Relaxed structures from a DFT study of an N dangling bond (backed by three Ga) near the interface of SiO2 on the polar faces of GaN

They can include metastable forms and reference structures, such as a clean host or a free molecule. Learned potentials proposed many of the starting structures, and made any amorphous part.

A reaction's end (Ga79H8N75O73Si33), relaxed in r2SCAN:
268
Lattice="11.4786 0 0 -0.4415 11.4701 0 0.483 -0.349 25.1699" pbc="T T T"
N 2.304 8.878 0.437
N 8.464 7.248 0.524
N 4.598 11.161 0.604
N 9.39 4.221 0.707
N 6.258 4.923 0.743
N 3.224 5.768 0.735
N 0.119 6.515 0.739
N 5.418 8.056 0.698
N 1.913 0.512 0.831
N 10.725 9.612 0.825
N 7.731 10.395 0.843
N 10.328 1.227 0.907
N 7.212 1.966 0.893
N 1.022 3.509 0.853
N 4.127 2.762 0.967
Ga 4.079 9.392 1.215
Ga 8.024 5.472 1.273
Ga 1.885 7.099 1.276
Ga 10.266 7.783 1.263
Ga 7.206 8.593 1.337
Ga 1.046 10.14 1.316
Ga 6.768 0.157 1.382
Ga 3.735 0.927 1.365
Ga 8.991 2.47 1.442
Ga 2.776 4.031 1.449
Ga 11.131 4.774 1.375
Ga 5.007 6.242 1.374
Ga 0.58 1.743 1.497
Ga 5.897 3.229 1.524
Ga 9.465 10.931 1.495
N 4.112 9.366 3.217
N 6.776 0.168 3.344
N 3.701 0.937 3.339
N 11.169 4.766 3.331
N 8.084 5.54 3.261
N 5.011 6.301 3.315
N 1.919 7.094 3.255
N 10.273 7.826 3.251
N 7.213 8.584 3.285
N 1.045 10.122 3.278
N 0.608 1.724 3.42
N 8.978 2.482 3.392
N 5.896 3.235 3.438
N 2.79 4.021 3.38
N 9.442 10.894 3.419
Ga 3.241 5.819 3.95
Ga 0.142 6.569 3.907
Ga 8.53 7.306 3.941
Ga 5.436 8.097 3.921
Ga 2.372 8.865 3.929
Ga 1.935 0.426 3.973
Ga 10.315 1.217 4.032
Ga 7.22 1.946 4.016
Ga 4.114 2.726 4.005
Ga 1.023 3.518 4.008
Ga 9.398 4.283 3.973
Ga 6.342 5.043 3.983
Ga 10.766 9.591 3.951
Ga 7.662 10.364 3.975
Ga 4.571 11.124 3.96
N 1.93 0.434 5.928
N 1.035 3.511 5.942
N 9.409 4.288 5.924
N 6.347 5.05 5.93
N 3.269 5.816 5.895
N 0.164 6.571 5.878
N 8.541 7.322 5.903
N 5.463 8.101 5.891
N 2.387 8.879 5.889
N 10.784 9.611 5.904
N 7.678 10.373 5.928
N 4.585 11.138 5.923
N 10.329 1.216 5.981
N 7.223 1.964 5.954
N 4.122 2.741 5.953
Ga 2.798 4.045 6.548
Ga 11.182 4.785 6.536
Ga 1.944 7.091 6.505
Ga 10.308 7.841 6.535
Ga 6.798 0.176 6.57
Ga 3.695 0.942 6.552
Ga 0.632 1.723 6.586
Ga 8.986 2.499 6.565
Ga 5.905 3.264 6.559
Ga 8.097 5.554 6.602
Ga 5.029 6.324 6.567
Ga 7.227 8.597 6.568
Ga 4.151 9.359 6.572
Ga 1.055 10.128 6.576
Ga 9.454 10.875 6.56
N 1.978 7.101 8.433
N 6.818 0.187 8.52
N 3.7 0.952 8.502
N 8.988 2.5 8.502
N 5.907 3.274 8.505
N 2.79 4.066 8.487
N 11.185 4.776 8.481
N 5.054 6.327 8.529
N 10.311 7.851 8.481
N 7.249 8.61 8.528
N 4.177 9.364 8.543
N 9.484 10.877 8.511
N 0.663 1.731 8.56
N 8.095 5.55 8.568
N 1.069 10.14 8.552
Ga 0.206 6.582 9.009
Ga 10.325 1.221 9.074
Ga 7.222 1.988 9.144
Ga 4.114 2.775 9.061
Ga 4.604 11.179 9.122
Ga 1.976 0.435 9.211
Ga 1.047 3.555 9.162
Ga 9.431 4.269 9.175
Ga 6.324 5.033 9.238
Ga 3.278 5.835 9.158
Ga 8.563 7.338 9.194
Ga 5.516 8.083 9.207
Ga 2.391 8.847 9.154
Ga 10.793 9.595 9.206
Ga 7.721 10.39 9.179
N 4.069 2.803 10.946
N 0.274 6.593 10.873
N 10.345 1.24 10.984
N 7.202 1.993 11.085
N 9.428 4.254 11.136
N 3.304 5.84 11.072
N 2.436 8.863 11.11
N 7.787 10.421 11.115
N 4.6 11.207 11.088
N 1.004 3.57 11.191
N 6.285 5.004 11.248
N 8.56 7.33 11.152
N 5.547 8.112 11.226
N 10.838 9.544 11.2
N 2.004 0.461 11.307
Ga 0.594 1.733 11.533
Ga 4.198 9.407 11.502
Ga 6.862 0.205 11.744
Ga 3.838 1.094 11.738
Ga 8.988 2.45 11.737
Ga 5.806 3.163 11.718
Ga 11.162 4.947 11.658
Ga 10.394 7.686 11.679
Ga 9.571 10.924 11.735
Ga 2.832 4.083 11.77
Ga 8.071 5.528 11.782
Ga 1.957 7.053 11.776
Ga 4.985 6.328 11.934
Ga 7.334 8.67 11.892
Ga 1.111 10.075 11.914
O 10.633 6.296 13.078
O 5.044 2.039 13.195
H 2.973 3.989 13.279
H 1.756 6.86 13.274
O 10.706 -0.01 13.36
O 8.778 1.81 13.422
O 6.109 11.113 13.414
O 8.195 5.5 13.585
O 7.551 8.931 13.694
O 1.327 9.652 13.653
O 4.877 6.414 13.757
Si 9.659 5.624 14.215
Si 9.676 0.808 14.326
O 10.307 4.139 14.383
Si 7.006 10.264 14.453
Si 5.14 2.314 14.821
O 3.141 8.043 14.864
Si 2.287 9.418 14.908
O 3.414 10.606 14.876
O 1.192 3.323 15.026
O 6.315 3.431 15.004
O 8.252 11.173 15.019
Si 3.963 6.666 15.062
O 2.897 5.436 15.221
O 3.725 2.885 15.334
O 10.551 1.704 15.374
Si 11.105 3.222 15.47
O 9.748 6.502 15.573
O 5.465 1.016 15.716
Si 2.555 3.929 15.678
O 5.943 10 15.671
Si 4.627 10.922 15.92
O 7.355 5.735 16.098
Si 6.839 4.204 16.331
O 1.454 9.432 16.284
O 4.767 6.77 16.496
Si 8.538 6.731 16.624
O 8.23 8.331 16.759
O 10.866 3.815 16.944
O 10.433 9.807 16.898
O 7.972 3.327 17.079
O 2.276 3.99 17.266
O 5.546 4.384 17.305
H 11.579 4.255 17.415
O 4.027 10.632 17.391
Si 0.431 9.461 17.508
Si 8.968 9.553 17.554
Si 5.122 5.878 17.813
O 8.047 10.875 17.798
O 8.902 6.21 18.116
O 0.44 8.012 18.274
O 0.884 10.64 18.544
Si 8.356 3.057 18.654
Si 2.543 4.654 18.712
O 3.798 5.674 18.716
O 6.334 6.45 18.76
H 9.788 2.972 18.896
Si 4.232 10.96 18.962
Si 7.736 0.03 19.122
O 7.7 1.64 19.088
O 1.214 5.533 19.065
O 9.339 9.098 19.072
O 4.045 0.963 19.237
O 5.805 10.96 19.22
Si 7.798 5.915 19.282
O 7.734 4.308 19.523
Si 0.8 7.041 19.53
O 2.794 3.398 19.678
O 3.619 9.781 19.894
Si 0.672 11.135 20.082
Si 3.165 1.922 20.209
O 2.081 7.654 20.301
O 1.759 1.114 20.393
Si 9.385 10.047 20.396
O 10.57 11.147 20.398
O 11.008 6.881 20.539
O 8.042 10.931 20.451
O 8.316 6.69 20.603
Si 2.6 9.057 20.919
O 1.32 10.038 21.07
Si 9.651 7.303 21.305
O 4.035 2.22 21.541
O 9.571 8.91 21.515
O 5.29 0.037 22.332
O 3.156 8.75 22.413
Si 4.846 1.521 22.748
O 9.633 6.729 22.845
O 5.678 8.985 23.415
O 6.092 2.255 23.493
O 4.888 4.439 23.544
O 11.072 4.606 23.547
O 9.784 2.248 23.624
O 8.366 4.426 23.64
O 2.315 5.109 23.569
O 1.023 7.719 23.588
O 1.119 1.197 23.718
O 6.968 6.58 23.674
O 7.78 -0.23 23.797
O 4.298 6.906 23.82
Si 2.27 8.705 23.788
O 8.299 8.658 23.823
O 1.785 10.261 23.831
Ga 5.59 10.732 23.77
O 9.909 10.673 23.817
O 3.685 1.182 23.902
Ga 0.739 5.94 23.945
Ga 6.604 4.017 23.953
Si 8.519 7.072 23.961
Ga 10.861 0.911 24.104
Si 9.797 3.789 24.052
Si 3.772 5.397 24.11
Si 5.737 7.586 24.099
Si 2.351 0.342 24.239
Si 8.443 10.192 24.239
H 7.673 1.587 25.036
H 1.515 3.117 24.999
H 11.145 9.367 24.977
H 4.66 2.431 25.12

A reaction's end (Ga79H8N75O73Si33), relaxed in HSE06:
268
Lattice="11.4786 0 0 -0.4415 11.4701 0 0.483 -0.349 25.1699" pbc="T T T"
N 2.294 8.866 0.437
N 8.485 7.243 0.54
N 4.607 11.139 0.585
N 9.393 4.22 0.722
N 3.248 5.755 0.694
N 0.136 6.491 0.728
N 5.424 8.065 0.7
N 1.882 0.461 0.837
N 6.282 4.978 0.797
N 10.313 1.213 0.924
N 7.206 1.974 0.897
N 4.133 2.735 0.878
N 1.011 3.485 0.882
N 10.703 9.581 0.868
N 7.724 10.386 0.865
Ga 4.067 9.399 1.22
Ga 3.731 0.956 1.295
Ga 8.056 5.476 1.334
Ga 1.898 7.07 1.269
Ga 10.283 7.755 1.286
Ga 1.028 10.101 1.347
Ga 6.753 0.16 1.381
Ga 2.824 3.963 1.387
Ga 11.145 4.756 1.395
Ga 4.987 6.264 1.411
Ga 7.209 8.59 1.355
Ga 0.574 1.715 1.508
Ga 8.979 2.462 1.456
Ga 5.835 3.217 1.476
Ga 9.456 10.916 1.518
N 1.907 7.066 3.249
N 4.094 9.341 3.217
N 6.754 0.149 3.342
N 3.677 0.904 3.314
N 11.152 4.746 3.342
N 8.075 5.525 3.291
N 4.988 6.29 3.332
N 10.261 7.793 3.265
N 7.197 8.561 3.297
N 1.026 10.085 3.299
N 0.589 1.692 3.426
N 8.961 2.464 3.401
N 5.883 3.228 3.415
N 2.771 4.005 3.352
N 9.421 10.868 3.436
Ga 3.215 5.781 3.948
Ga 0.132 6.542 3.918
Ga 5.415 8.081 3.936
Ga 2.356 8.833 3.935
Ga 4.541 11.11 3.949
Ga 1.925 0.397 3.964
Ga 10.296 1.193 4.033
Ga 7.188 1.934 3.999
Ga 4.091 2.7 3.955
Ga 1.018 3.492 3.99
Ga 9.387 4.259 3.986
Ga 6.318 5.017 3.982
Ga 8.517 7.291 3.961
Ga 10.747 9.562 3.96
Ga 7.634 10.348 3.979
N 1.899 0.394 5.919
N 7.177 1.933 5.939
N 4.084 2.708 5.928
N 1.004 3.475 5.926
N 9.377 4.26 5.929
N 6.309 5.02 5.928
N 3.232 5.777 5.895
N 0.133 6.537 5.886
N 8.511 7.295 5.915
N 5.43 8.068 5.902
N 2.356 8.84 5.896
N 10.751 9.57 5.909
N 7.638 10.34 5.931
N 4.549 11.104 5.918
N 10.29 1.179 5.977
Ga 3.658 0.912 6.541
Ga 8.94 2.465 6.538
Ga 5.857 3.23 6.544
Ga 2.76 4.003 6.544
Ga 11.158 4.743 6.533
Ga 1.913 7.05 6.508
Ga 10.278 7.804 6.545
Ga 9.418 10.834 6.546
Ga 6.756 0.147 6.561
Ga 0.602 1.686 6.563
Ga 8.056 5.523 6.596
Ga 4.987 6.286 6.568
Ga 7.191 8.565 6.574
Ga 4.116 9.329 6.572
Ga 1.022 10.095 6.572
N 1.931 7.051 8.435
N 6.767 0.147 8.519
N 3.647 0.91 8.497
N 0.611 1.675 8.521
N 8.924 2.46 8.465
N 5.847 3.236 8.495
N 2.724 4.016 8.488
N 11.146 4.722 8.476
N 4.993 6.279 8.532
N 10.267 7.804 8.496
N 7.201 8.564 8.537
N 4.13 9.322 8.547
N 1.02 10.098 8.548
N 9.438 10.817 8.495
N 8.036 5.516 8.558
Ga 10.272 1.18 9.009
Ga 0.163 6.526 9.002
Ga 7.165 1.956 9.123
Ga 4.054 2.735 9.053
Ga 9.376 4.226 9.126
Ga 2.337 8.801 9.137
Ga 4.549 11.142 9.115
Ga 1.913 0.401 9.217
Ga 0.983 3.467 9.178
Ga 6.266 4.99 9.234
Ga 3.219 5.777 9.17
Ga 8.514 7.29 9.196
Ga 5.464 8.031 9.2
Ga 10.751 9.551 9.202
Ga 7.676 10.35 9.161
N 10.237 1.189 10.886
N 3.989 2.762 10.938
N 0.222 6.524 10.868
N 7.125 1.961 11.073
N 9.358 4.209 11.064
N 3.229 5.768 11.093
N 2.376 8.804 11.085
N 7.742 10.374 11.108
N 4.535 11.156 11.097
N 0.9 3.435 11.201
N 6.217 4.958 11.248
N 8.511 7.273 11.174
N 5.485 8.055 11.22
N 10.791 9.49 11.238
N 1.932 0.408 11.28
Ga 4.13 9.346 11.457
Ga 11.104 4.846 11.601
Ga 6.799 0.164 11.687
Ga 3.748 1.051 11.726
Ga 0.44 1.579 11.681
Ga 8.923 2.417 11.655
Ga 5.718 3.122 11.713
Ga 10.348 7.601 11.66
Ga 9.54 10.911 11.667
Ga 2.719 4.002 11.779
Ga 8.02 5.452 11.764
Ga 1.897 7.002 11.774
Ga 7.271 8.625 11.873
Ga 1.094 10.034 11.91
Ga 4.914 6.27 11.952
O 10.626 6.035 13.059
O 10.949 0.319 13.173
O 4.862 2.046 13.2
H 2.73 3.931 13.309
H 1.681 6.926 13.288
O 6.639 -0.155 13.427
O 8.944 1.989 13.416
O 8.182 5.301 13.554
O 7.4 8.951 13.663
O 1.458 9.734 13.654
O 4.789 6.369 13.78
Si 9.819 0.923 14.237
Si 9.6 5.567 14.242
Si 7.065 10.365 14.383
O 8.486 11.126 14.736
Si 4.933 2.402 14.807
O 6.041 3.603 14.892
O 3.151 8.049 14.925
Si 2.365 9.459 14.938
O 10.129 4.237 14.969
O 3.524 10.605 14.955
Si 3.927 6.647 15.115
O 3.488 2.895 15.337
O 2.812 5.463 15.309
O 9.609 6.802 15.289
O 10.58 1.667 15.453
O 5.387 1.167 15.733
O 0.965 3.491 15.688
O 6.093 10.231 15.686
Si 10.879 3.188 15.933
Si 2.476 4.01 15.927
O 7.365 5.79 16.045
Si 4.719 11.046 15.96
Si 6.763 4.27 16.18
O 1.498 9.524 16.287
O 4.784 6.742 16.532
Si 8.505 6.899 16.45
O 7.886 3.25 16.717
O 8.147 8.468 16.673
O 10.464 9.791 16.85
O 5.615 4.406 17.318
O 10.334 3.315 17.471
O 2.6 4.119 17.512
Si 0.461 9.528 17.492
Si 8.986 9.598 17.49
O 4.228 10.74 17.47
O 8.088 10.929 17.679
Si 5.269 5.903 17.855
O 9.106 6.43 17.878
Si 8.808 3.161 18.052
O 0.529 8.114 18.3
O 0.86 10.735 18.509
O 6.599 6.391 18.695
O 8.558 1.776 18.825
Si 2.748 4.848 18.924
O 4.062 5.799 18.919
Si 4.85 -0.218 18.992
Si 7.979 0.279 18.98
O 9.341 9.153 19.012
O 6.388 0.248 19.118
O 8.351 4.321 19.099
Si 8.13 5.928 19.071
O 3.947 1.117 19.201
O 1.471 5.781 19.252
Si 0.983 7.279 19.614
O 2.918 3.618 19.94
Si 1.137 -0.164 20.016
O 3.981 10.036 20.003
O 1.564 1.391 20.152
Si 3.059 2.04 20.196
O 2.228 8.051 20.294
O 8.104 11.039 20.328
Si 9.387 10.07 20.35
O 8.592 6.571 20.474
O 10.649 11.067 20.463
O 11.209 7.118 20.645
Si 2.827 9.396 20.961
O 1.649 10.501 21.039
Si 9.755 7.345 21.297
O 9.439 8.924 21.472
O 3.819 2.019 21.617
O 5.541 0.022 22.183
O 3.188 9.019 22.514
Si 4.699 1.26 22.7
O 9.677 6.772 22.839
O 5.775 8.985 23.374
H 2.791 3.063 23.547
O 5.025 4.55 23.466
O 2.403 5.148 23.482
O 1.112 7.605 23.489
O 9.775 2.249 23.65
O 8.446 4.472 23.611
O 11.124 4.558 23.556
O 1.107 1.158 23.735
O 5.694 2.123 23.677
O 7.009 6.57 23.709
O 7.805 -0.215 23.838
O 3.677 0.539 23.765
O 4.33 6.953 23.8
Si 2.222 8.694 23.801
Ga 5.621 10.73 23.753
O 9.908 10.659 23.846
Ga 0.803 5.877 23.941
O 8.307 8.654 23.853
O 1.394 10.092 23.931
Ga 6.707 4.53 24.039
Si 8.591 7.092 23.983
Ga 10.84 0.901 24.125
H 3.182 2.758 24.096
Si 9.835 3.782 24.078
Si 3.836 5.424 24.074
Si 5.759 7.623 24.114
Si 2.216 0.151 24.255
Si 8.448 10.191 24.275
H 5.179 2.312 24.537
H 7.693 1.586 25.045
H 1.487 3.063 25.035
H 11.15 9.36 25.024

A reaction's end (Ga79H8N75O73Si33), relaxed in HSE06:
268
Lattice="11.4786 0 0 -0.4415 11.4701 0 0.483 -0.349 25.1699" pbc="T T T"
N 2.308 8.895 0.437
N 8.52 7.299 0.554
N 4.607 11.147 0.622
N 9.414 4.256 0.747
N 0.169 6.518 0.736
N 5.45 8.086 0.74
N 6.308 5.031 0.804
N 3.264 5.78 0.764
N 1.886 0.487 0.895
N 10.322 1.24 0.938
N 7.226 1.999 0.884
N 4.176 2.726 0.943
N 1.016 3.493 0.889
N 10.721 9.622 0.861
N 7.728 10.434 0.86
Ga 4.077 9.394 1.242
Ga 8.09 5.529 1.35
Ga 1.935 7.091 1.263
Ga 10.325 7.787 1.287
Ga 6.761 0.188 1.393
Ga 3.732 0.914 1.361
Ga 2.806 4.019 1.368
Ga 11.172 4.791 1.397
Ga 4.981 6.3 1.436
Ga 7.225 8.63 1.365
Ga 1.043 10.116 1.359
Ga 0.572 1.743 1.542
Ga 8.999 2.495 1.464
Ga 5.915 3.272 1.478
Ga 9.465 10.943 1.518
N 4.106 9.36 3.239
N 3.695 0.929 3.34
N 2.792 4.005 3.349
N 8.093 5.551 3.304
N 1.921 7.087 3.265
N 10.28 7.818 3.271
N 7.213 8.589 3.307
N 1.042 10.104 3.311
N 6.765 0.175 3.351
N 8.97 2.487 3.409
N 5.893 3.251 3.405
N 11.173 4.766 3.35
N 5.008 6.308 3.36
N 9.433 10.888 3.438
N 0.597 1.713 3.453
Ga 3.227 5.794 3.947
Ga 0.151 6.564 3.924
Ga 5.433 8.1 3.949
Ga 1.931 0.414 3.982
Ga 10.302 1.212 4.046
Ga 7.201 1.957 4.01
Ga 4.107 2.726 3.986
Ga 1.036 3.513 4.002
Ga 9.408 4.283 3.993
Ga 6.336 5.042 3.995
Ga 8.536 7.319 3.969
Ga 2.367 8.845 3.952
Ga 10.76 9.583 3.97
Ga 7.649 10.371 3.989
Ga 4.558 11.123 3.969
N 1.911 0.41 5.932
N 7.187 1.951 5.946
N 4.099 2.724 5.944
N 1.017 3.492 5.937
N 9.39 4.276 5.936
N 6.323 5.032 5.938
N 3.243 5.789 5.899
N 0.144 6.553 5.895
N 8.523 7.312 5.923
N 5.443 8.084 5.915
N 2.367 8.855 5.912
N 10.762 9.588 5.918
N 7.648 10.358 5.94
N 4.561 11.12 5.931
N 10.299 1.195 5.988
Ga 8.951 2.482 6.548
Ga 11.169 4.76 6.542
Ga 1.924 7.062 6.515
Ga 6.768 0.164 6.572
Ga 3.669 0.926 6.555
Ga 0.611 1.703 6.573
Ga 5.872 3.247 6.561
Ga 2.771 4.02 6.556
Ga 8.07 5.54 6.604
Ga 4.997 6.3 6.573
Ga 10.29 7.82 6.553
Ga 7.203 8.581 6.584
Ga 4.127 9.342 6.584
Ga 1.032 10.109 6.585
Ga 9.428 10.85 6.558
N 1.939 7.06 8.442
N 6.776 0.158 8.527
N 3.655 0.921 8.506
N 0.62 1.687 8.531
N 8.931 2.471 8.475
N 5.856 3.246 8.506
N 2.733 4.027 8.497
N 11.154 4.733 8.485
N 5.001 6.289 8.536
N 10.276 7.814 8.502
N 7.21 8.575 8.546
N 9.445 10.83 8.504
N 8.045 5.526 8.565
N 4.139 9.333 8.555
N 1.028 10.109 8.559
Ga 10.28 1.191 9.02
Ga 0.17 6.536 9.012
Ga 7.174 1.965 9.134
Ga 4.062 2.745 9.062
Ga 9.385 4.236 9.136
Ga 2.345 8.81 9.143
Ga 4.556 11.151 9.123
Ga 1.921 0.412 9.226
Ga 0.991 3.479 9.186
Ga 6.275 5.002 9.241
Ga 3.228 5.787 9.177
Ga 8.524 7.3 9.203
Ga 5.472 8.04 9.208
Ga 10.758 9.56 9.21
Ga 7.684 10.36 9.17
N 10.244 1.196 10.898
N 3.994 2.768 10.944
N 0.225 6.531 10.879
N 7.129 1.965 11.083
N 9.364 4.212 11.073
N 3.237 5.775 11.098
N 2.383 8.807 11.089
N 7.747 10.38 11.115
N 4.538 11.162 11.098
N 0.907 3.445 11.208
N 8.517 7.277 11.179
N 5.488 8.058 11.227
N 10.793 9.494 11.237
N 1.937 0.413 11.29
N 6.222 4.963 11.251
Ga 4.137 9.353 11.463
Ga 11.109 4.853 11.614
Ga 6.801 0.168 11.694
Ga 3.755 1.057 11.738
Ga 0.449 1.59 11.678
Ga 8.927 2.421 11.668
Ga 5.722 3.127 11.716
Ga 10.352 7.608 11.669
Ga 9.543 10.915 11.678
Ga 2.726 4.01 11.785
Ga 8.025 5.456 11.767
Ga 1.903 7.007 11.782
Ga 7.275 8.627 11.873
Ga 1.094 10.035 11.907
Ga 4.92 6.272 11.962
O 10.622 6.034 13.073
O 10.926 0.293 13.188
O 4.851 2.022 13.197
H 2.741 3.935 13.313
H 1.687 6.907 13.293
O 6.617 -0.18 13.426
O 8.924 1.968 13.422
O 8.176 5.294 13.555
O 1.432 9.689 13.643
O 7.399 8.938 13.664
O 4.792 6.338 13.791
Si 9.798 0.901 14.248
Si 9.591 5.554 14.249
Si 7.045 10.345 14.385
Si 4.91 2.371 14.806
O 8.455 11.115 14.753
O 6.02 3.569 14.893
O 3.157 8.023 14.917
Si 2.34 9.416 14.925
O 3.482 10.58 14.946
O 10.113 4.214 14.964
Si 3.922 6.616 15.122
O 3.463 2.864 15.325
O 2.8 5.436 15.307
O 9.589 6.774 15.311
O 10.562 1.646 15.46
O 5.358 1.133 15.728
O 0.945 3.472 15.683
O 6.057 10.194 15.673
Si 10.86 3.167 15.934
Si 2.458 3.983 15.922
Si 4.685 11.01 15.947
O 7.34 5.748 16.046
Si 6.74 4.23 16.186
O 1.449 9.445 16.256
O 4.764 6.703 16.548
Si 8.47 6.858 16.46
O 7.865 3.21 16.715
O 8.08 8.421 16.669
O 10.402 9.72 16.811
O 5.593 4.364 17.325
Si 0.397 9.428 17.448
O 10.312 3.293 17.471
O 2.588 4.081 17.506
Si 8.929 9.554 17.47
O 4.195 10.694 17.453
O 8.039 10.89 17.663
Si 5.243 5.857 17.87
O 9.07 6.397 17.89
Si 8.787 3.124 18.051
O 0.453 8.002 18.232
O 0.801 10.613 18.479
O 6.571 6.343 18.713
O 8.536 1.733 18.813
Si 2.72 4.798 18.926
O 4.035 5.747 18.932
Si 4.808 -0.257 18.971
Si 7.934 0.245 18.964
O 9.288 9.11 18.989
O 6.342 0.229 19.108
O 8.327 4.277 19.102
Si 8.103 5.884 19.087
O 3.898 1.075 19.168
O 1.436 5.723 19.246
Si 0.941 7.225 19.571
O 2.879 3.553 19.927
Si 1.077 -0.24 19.961
O 1.446 1.333 19.984
O 3.953 9.997 19.982
Si 2.937 1.963 20.128
O 2.177 8.041 20.203
Si 9.331 10.026 20.326
O 8.049 10.996 20.312
O 10.599 11.009 20.437
O 8.576 6.513 20.494
O 11.185 7.094 20.628
Si 2.786 9.352 20.925
O 1.621 10.48 21.001
Si 9.738 7.317 21.291
O 9.387 8.888 21.45
O 3.519 1.815 21.611
O 5.257 -0.162 22.291
O 3.134 8.89 22.46
Si 4.575 1.224 22.634
O 9.706 6.8 22.852
H 5.376 3.204 23.048
O 5.716 2.253 23.104
O 5.216 4.6 23.286
O 2.419 5.38 23.299
O 5.716 8.937 23.422
O 8.532 4.545 23.621
O 11.193 4.579 23.604
O 0.969 7.749 23.604
O 9.786 2.293 23.681
O 7.072 6.637 23.74
O 7.731 -0.205 23.822
O 1.128 1.236 23.788
Si 2.208 8.726 23.798
O 8.334 8.717 23.845
Ga 5.565 10.673 23.801
O 9.879 10.739 23.823
Ga 0.843 5.95 23.92
O 4.395 6.766 23.91
O 1.553 10.215 23.894
O 3.7 0.871 23.98
Ga 6.82 4.728 24.048
Si 8.645 7.169 24
Ga 10.862 0.953 24.139
Si 9.888 3.827 24.102
Si 3.811 5.141 24.063
Si 5.724 7.573 24.159
Si 2.262 0.264 24.317
Si 8.429 10.254 24.264
H 3.462 3.657 24.368
H 7.731 1.611 25.031
H 1.501 3.07 25.039
H 11.17 9.371 25.014
H 4.665 2.396 25.095
